Relaxed structures: amorphous Ge18Si6Se45.6Te30.4

A learned potential made each cell by melting and quenching, and set its density. DFT then relaxed only the atoms.

A cell of the glass (Ge14Se36Si5Te24), relaxed in r2SCAN-D3:
79
Lattice="13.8981 0 0 0 13.8981 0 0 0 13.8981" pbc="T T T"
Te 6.184 8.15 0.448
Te 11.369 2.397 0.886
Se 13.22 5.66 0.893
Te 6.341 2.384 1.005
Se 2.847 6.391 1.088
Te 11.06 11.758 1.054
Se 2.542 12.855 1.583
Te 9.717 0.315 1.675
Se 1.382 2.653 2.029
Te 7.68 9.693 2.141
Ge 0.844 6.752 2.32
Ge 4.552 7.406 2.345
Te 4.699 13.197 2.847
Se 0.505 9.03 2.883
Se 11.64 3.591 3.19
Se 3.206 2.224 3.43
Te 11.867 9.224 3.359
Se 3.726 9.296 3.517
Ge 5.593 10.768 3.462
Te 0.761 12.756 3.493
Ge 0.051 3.53 3.798
Se 5.377 5.728 3.792
Se 0.85 5.669 4.43
Se 11.103 7.047 4.391
Se 9.53 11.528 4.368
Se 8.578 4.002 4.744
Te 7.303 7.157 4.708
Ge 1.824 0.823 4.81
Se 6.986 0.575 4.912
Se 11.04 0.999 5.221
Ge 8.853 1.848 5.691
Ge 7.737 12.366 5.724
Se 6.042 10.795 5.821
Se 0.362 2.342 5.852
Ge 10.706 12.741 6.092
Se 3.139 13.499 6.332
Si 11.521 7.382 6.613
Se 12.867 12.032 6.655
Ge 9.036 4.741 6.997
Se 13.632 8.135 7.059
Se 4.629 2.897 7.359
Te 7.372 6.688 7.409
Te 3.972 7.95 7.377
Se 11.32 5.298 7.516
Se 10.252 9.097 7.513
Te 2.628 10.311 7.612
Se 8.977 12.642 7.737
Ge 12.422 10.011 7.868
Si 3.779 0.904 8.054
Te 8.685 2.457 8.175
Se 1.523 5.062 8.93
Se 5.469 13.492 8.908
Ge 4.289 11.432 9.353
Se 2.066 1.317 9.518
Se 5.004 3.604 9.608
Se 11.787 0.065 9.8
Se 6.115 9.961 9.823
Si 2.754 3.446 10.01
Te 4.652 7.89 10.016
Se 13.303 10.429 10.032
Ge 10.787 8.521 10.83
Te 8.421 6.853 10.921
Ge 11.707 11.917 11.019
Si 0.906 5.472 11.079
Se 9.667 10.81 11.172
Te 8.191 0.94 11.283
Te 10.759 1.845 11.404
Se 12.543 5.204 11.402
Te 2.857 11.616 11.522
Se 1.118 7.586 11.896
Se 2.256 3.948 12.176
Te 4.351 13.545 12.697
Te 9.216 5.046 12.823
Si 13.044 6.915 12.881
Te 6.516 4.328 13.005
Se 11.483 8.446 13.249
Te 12.986 12.492 13.268
Te 6.511 11.977 13.611
Ge 7.687 0.411 13.756

A cell of the glass (Ge14Se36Si5Te24), relaxed in r2SCAN-D3:
79
Lattice="13.8981 0 0 0 13.8981 0 0 0 13.8981" pbc="T T T"
Te 10.127 2.135 0.148
Se 1.569 9.571 0.091
Se 2.134 6.13 0.317
Se 8.594 7.299 0.419
Se 3.748 2.69 0.629
Se 13.585 3.255 0.759
Ge 7.619 0.248 1.03
Ge 7.437 5.285 0.99
Ge 13.241 9.4 0.965
Ge 1.859 3.983 1.314
Te 11.365 0.133 1.548
Te 12.591 6.92 1.566
Te 4.802 13.548 1.996
Te 8.815 3.478 2.215
Ge 13.325 1.613 2.481
Se 10.06 10.515 2.525
Se 6.354 9.721 2.725
Ge 4.454 3.35 2.836
Te 5.672 5.681 2.844
Se 13.369 10.845 2.833
Se 1.279 0.286 2.866
Te 1.941 10.362 3.375
Se 2.322 4.174 3.626
Si 8.428 9.245 3.585
Se 8.943 7.02 3.731
Ge 6.136 11.946 3.681
Se 8.114 13.353 3.836
Se 5.394 1.617 4.032
Te 11.502 7.337 4.009
Si 9.63 11.726 4.427
Te 12.785 2.714 4.75
Se 11.486 12.663 5.307
Te 1.036 0.999 5.494
Te 0.573 6.808 5.747
Se 8.609 10.121 5.689
Te 1.555 10.483 6.067
Te 5.595 11.715 6.275
Te 3.083 12.725 6.661
Te 2.928 7.584 7.023
Te 3.969 4.992 7.334
Te 12.753 7.95 7.577
Ge 10.841 12.907 7.614
Se 10.823 1.408 7.823
Se 5.705 8.49 8.023
Se 13.365 3.957 8.157
Te 11.434 5.603 8.181
Se 8.771 12.062 8.183
Se 1.365 1.543 8.262
Te 6.404 5.832 8.371
Se 6.875 1.291 8.749
Te 12.784 11.873 8.995
Se 5.707 3.289 9.281
Te 9.146 9.536 9.617
Ge 0.347 0 9.691
Ge 6.571 9.61 9.977
Si 10.571 1.496 10.064
Se 5.776 11.843 10.094
Se 8.829 6.91 10.36
Se 2.284 10.775 10.399
Ge 13.835 3.734 10.475
Si 7.864 1.26 10.829
Se 9.185 3.189 10.789
Se 2.21 7.335 10.776
Se 9.558 13.641 11.118
Se 2.201 3.738 11.208
Te 12.76 1.494 11.41
Te 1.974 13 11.546
Se 12.593 8.875 11.595
Ge 1.076 9.202 11.716
Se 13.022 5.509 11.806
Se 5.837 8.689 12.017
Si 1.409 5.693 12.125
Ge 7.46 6.976 12.26
Se 6.244 0.982 12.435
Ge 6.122 12.366 12.436
Se 6.488 4.841 12.739
Se 11.939 10.484 13.164
Te 8.185 11.731 13.787
Se 4.225 11.89 13.754

A cell of the glass (Ge15Se37Si5Te25), relaxed in r2SCAN-D3:
82
Lattice="14.07 0 0 0 14.07 0 0 0 14.07" pbc="T T T"
Te 3.396 3.888 0.119
Ge 6.297 12.197 0.104
Ge 8.478 5.105 0.199
Ge 0.632 13.484 0.19
Te 9.975 8.399 0.366
Se 10.475 3.814 0.554
Se 4.723 10.526 0.562
Ge 8.874 2.098 0.75
Se 6.897 3.408 0.791
Te 13.836 10.908 0.833
Se 8.314 11.592 1.159
Se 5.728 0.093 1.354
Se 8.136 7.053 1.493
Te 4.079 6.069 1.569
Te 1.159 0.822 2.292
Se 11.897 7.865 2.284
Te 11.905 11.931 2.579
Ge 7.613 13.385 2.568
Se 9.254 0.991 2.84
Te 12.647 1.465 3.05
Te 13.055 4.192 3.568
Si 11.636 9.613 3.661
Se 3.548 5.011 3.866
Se 2.636 8.699 4.076
Se 9.146 4.116 4.256
Se 2.771 12.269 4.44
Se 9.543 9.727 4.588
Te 6.645 12.409 4.767
Se 3.784 1.708 4.885
Te 7.526 5.872 5.043
Se 13.323 8.99 5.061
Ge 11.232 4.299 5.42
Ge 3.222 6.803 5.351
Te 6.263 1.917 5.478
Ge 2.819 10.326 5.79
Si 2.994 13.956 6.003
Ge 9.916 11.264 6.368
Se 12.018 12.369 6.441
Se 8.428 13.124 6.382
Te 0.678 0.762 6.523
Se 11.534 6.311 6.65
Se 1.493 5.864 6.703
Se 5.131 7.359 6.68
Se 11.554 2.453 6.924
Te 6.234 4.243 6.909
Ge 13.148 10.368 6.956
Te 5.037 9.95 7.075
Se 1.324 10.504 7.678
Se 4.165 13.286 7.838
Te 9.686 5.765 8.306
Se 9.471 10.186 8.436
Te 4.035 1.605 8.792
Ge 10.478 3.366 8.833
Te 11.769 9.149 8.9
Te 1.317 1.724 9.04
Ge 2.018 6.16 9.005
Se 8.538 2.108 9.497
Se 6.651 7.396 9.567
Se 2.945 8.218 9.74
Se 3.716 4.828 10.039
Te 13.685 5.807 9.962
Se 10.747 13.198 10.264
Se 0.34 12.316 10.398
Si 4.636 6.885 10.516
Se 4.737 11 10.837
Ge 0.156 9.875 10.926
Te 11.95 2.94 10.96
Ge 10.005 1.245 11.148
Si 12.558 12.799 11.562
Te 6.26 12.888 11.643
Si 7.314 7.495 11.782
Se 8.561 5.586 11.954
Se 8.334 9.383 12.306
Te 0.121 6.281 12.603
Se 5.183 7.265 12.683
Te 12.069 10.489 12.671
Ge 3.411 11.201 12.787
Se 1.727 9.613 12.962
Te 2.858 13.749 12.973
Se 8.997 0.398 13.132
Se 12.743 0.287 13.22
Te 0.645 3.945 13.938

A cell of the glass (Ge14Se36Si4Te24), relaxed in r2SCAN-D3:
78
Lattice="13.8522 0 0 0 13.8522 0 0 0 13.8522" pbc="T T T"
Se 9.182 5.453 0.113
Te 4.494 3.236 0.234
Se 3.487 13.014 0.599
Ge 0.855 10.188 0.797
Te 0.095 1.687 0.938
Te 12.067 3.644 0.892
Se 7.813 8.866 1.172
Si 8.583 11.051 1.479
Se 12.17 7.814 1.933
Se 2.176 8.619 2.074
Te 4.707 11.466 2.248
Te 11.927 12.88 2.22
Se 10.256 2.569 2.348
Te 6.496 5.465 2.483
Se 7.031 12.362 2.625
Se 0.174 11.547 2.66
Ge 0.366 7.511 3.128
Ge 7.455 7.759 3.215
Se 10.174 11.238 3.157
Se 1.297 5.328 3.388
Se 4.213 1.522 3.453
Se 6.478 1.871 4.163
Si 11.161 3.156 4.336
Te 5.165 8.506 4.435
Se 11.577 5.367 4.713
Se 9.232 8.18 4.696
Se 13.245 2.278 4.752
Ge 6.446 4.161 4.761
Te 3.409 13.429 4.813
Si 13.69 4.52 4.962
Te 13.416 8.531 5.387
Se 9.451 2.39 5.725
Se 6.195 10.323 5.886
Se 4.444 4.592 6.011
Se 8.411 4.525 6.064
Se 8.05 12.911 6.239
Se 11.813 12.491 6.434
Ge 4.912 6.827 6.549
Ge 7.967 8.858 6.573
Se 0.728 4.75 7.049
Te 2.445 0.963 7.056
Ge 0.83 7.131 7.176
Ge 9.783 11.949 7.529
Se 7.038 6.912 7.616
Te 3.162 8.1 7.954
Te 1.838 12.328 8.028
Se 9.553 9.632 8.112
Si 7.452 13.741 8.348
Ge 13.17 12.908 8.373
Se 7.204 2.09 8.505
Se 10.559 4.732 8.568
Se 12.947 1.409 8.703
Ge 9.769 2.276 8.674
Se 5.631 12.454 8.793
Te 13.287 7.425 9.384
Se 9.307 13.05 9.578
Se 4.095 2.369 10.026
Te 0.583 9.699 10.424
Te 12.288 11.484 10.362
Se 5.254 8.761 10.489
Ge 11.103 4.433 10.803
Ge 13.789 1.737 10.91
Se 6.684 5.094 11.133
Se 2.88 5.675 11.162
Se 13.412 4.054 11.323
Te 5.584 12.669 11.324
Te 2.39 1.071 11.373
Se 9.797 2.55 11.556
Ge 4.58 4.088 11.621
Te 10.181 6.596 11.945
Te 6.898 10.338 11.918
Te 3.535 7.917 12.182
Ge 8.035 3.821 12.604
Te 12.97 0.067 12.766
Te 2.596 11.175 12.918
Se 9.163 11.695 13.318
Te 12.975 8.639 13.498
Te 6.848 1.887 13.813

A cell of the glass (Ge14Se36Si5Te24), relaxed in r2SCAN-D3:
79
Lattice="13.8981 0 0 0 13.8981 0 0 0 13.8981" pbc="T T T"
Se 13.179 7.704 0.221
Si 0.342 5.665 0.288
Se 5.835 11.556 0.271
Se 9.692 6.36 0.694
Se 0.549 0.525 0.83
Se 2.555 5.771 0.834
Se 10.009 2.122 0.854
Te 8.955 13.72 1.145
Te 2.252 10.692 1.469
Se 8.781 10.026 1.601
Ge 11.814 6.558 1.76
Se 13.038 4.545 1.889
Se 12.173 11.433 2.089
Te 4.807 8.202 2.247
Se 6.508 4.549 2.42
Te 4.903 0.382 2.619
Ge 8.618 5.617 2.645
Ge 13.391 13.4 2.714
Ge 6.989 9.374 3.022
Te 7.436 0.776 3.694
Ge 5.741 6.326 3.794
Se 11.709 7.753 3.809
Te 4.057 2.706 3.889
Se 10.078 4.235 3.916
Te 11.951 1.154 4.051
Se 1.16 12.375 4.097
Se 1.551 2.263 4.177
Se 7.922 7.404 4.274
Se 6.56 11.166 4.495
Ge 11.201 5.9 5.242
Te 10.658 12.552 5.332
Si 1.527 0.322 5.436
Te 2.496 7.483 5.681
Te 4.483 5.54 5.896
Te 6.607 2.398 6.043
Te 10.024 9.813 6.21
Te 5.534 9.622 6.264
Te 13.425 5.277 6.386
Se 3.456 13.51 6.426
Te 9.325 2.527 6.625
Se 13.814 10.299 6.792
Se 9.67 6.44 6.988
Te 13.551 0.73 7.087
Ge 7.741 9.958 7.585
Ge 9.977 12.891 7.862
Ge 11.889 9.909 8.161
Se 12.357 4.124 8.372
Te 2.405 7.594 8.412
Se 7.741 12.159 8.4
Se 3.25 0.591 8.568
Te 1.682 10.314 8.594
Se 9.809 1.172 8.729
Ge 10.999 6.002 8.922
Se 7.626 8.113 9.128
Te 0.987 13.551 9.29
Se 11.494 11.881 9.421
Te 6.444 2.082 9.986
Te 12.142 8.091 9.961
Se 5.016 10.734 10.426
Se 9.383 5.411 10.559
Ge 6.95 9.413 10.943
Se 4.229 5.544 11.185
Se 10.573 3.54 11.419
Ge 5.513 3.617 11.791
Se 8.735 10.707 11.85
Te 0.469 4.506 11.974
Te 7.39 0.587 12.16
Se 3.068 13.028 12.268
Se 13.527 11.318 12.354
Si 4.238 11.09 12.551
Ge 8.805 2.668 12.789
Si 2.853 4.612 12.754
Se 6.56 8.108 12.882
Se 7.337 4.521 13.015
Se 3.883 2.65 13.237
Se 2.882 9.396 13.227
Si 7.489 10.064 13.63
Te 11.423 12.216 13.698
Ge 1.234 12.408 13.693

A cell of the glass (Ge15Se37Si5Te24), relaxed in r2SCAN-D3:
81
Lattice="14.0036 0 0 0 14.0036 0 0 0 14.0036" pbc="T T T"
Se 1.004 5.66 0.059
Si 7.346 0.445 0.19
Ge 3.09 9.978 0.151
Te 9.484 6.046 0.406
Se 0.848 1.023 0.494
Ge 13.178 7.076 0.589
Se 3.646 12.174 0.88
Se 5.614 1.539 1.218
Se 11.654 3.155 1.156
Te 10.385 9.692 1.216
Ge 2.649 6.768 1.317
Si 13.221 1.717 1.94
Se 8.32 13.392 1.954
Se 2.173 8.956 2.112
Si 7.041 1.039 2.966
Te 12.362 6.932 3.018
Se 8.429 2.863 3.099
Se 6.563 6.103 3.134
Te 8.342 9.818 3.065
Se 12.122 0.156 3.215
Se 2.876 5.597 3.337
Se 0.344 2.96 3.49
Te 3.351 1.488 4.288
Ge 4.634 6.914 4.264
Te 8.385 7.406 4.308
Te 4.34 9.518 4.406
Ge 0.235 8.222 4.559
Ge 12.886 1.655 4.89
Te 1.673 13.396 4.907
Te 5.774 0.286 5.005
Se 13.213 10.537 4.964
Ge 9.271 2.395 5.27
Se 9.351 0.055 5.598
Se 11.4 3.285 5.826
Se 4.532 5.943 6.438
Se 12.701 7.409 6.548
Se 0.172 0.565 6.573
Te 7.539 3.716 6.648
Te 5.699 9.776 6.806
Si 12.352 9.746 6.883
Se 10.083 10.103 6.939
Te 1.516 4.692 7.064
Se 2.033 8.93 7.647
Ge 4.185 7.921 7.737
Ge 0.708 7.011 7.929
Ge 8.923 0.194 7.957
Se 7.062 12.694 7.981
Se 3.222 13.983 8.407
Te 10.426 5.91 8.568
Te 8.166 7.595 8.72
Te 3.988 2.365 8.761
Ge 8.198 2.435 8.754
Se 13.313 10.393 8.803
Te 13.397 4.17 8.863
Ge 9.978 11.091 9.133
Se 10.721 13.355 9.194
Se 7.656 11.183 9.693
Te 6.548 5.583 9.795
Se 0.108 6.314 10.111
Te 4.412 7.28 10.2
Te 9.684 3.991 10.315
Te 6.176 1.993 10.353
Ge 2.584 13.404 10.627
Te 11.49 9.85 10.795
Se 0.277 12.959 10.951
Se 3.91 11.442 11.147
Se 12.238 2.09 11.63
Se 3.471 0.832 12.289
Te 8.153 7.251 12.419
Se 1.427 9.528 12.472
Se 6.731 12.935 12.619
Ge 13.44 0.323 12.7
Te 9.089 9.929 12.806
Si 4.47 12.84 12.862
Se 11.632 6.157 13.029
Se 8.528 2.13 13.13
Ge 10.827 1.668 13.511
Se 4.531 6.76 13.848
Se 13.543 9.382 13.833
Te 11.404 13.16 13.855
Se 5.238 8.986 13.986
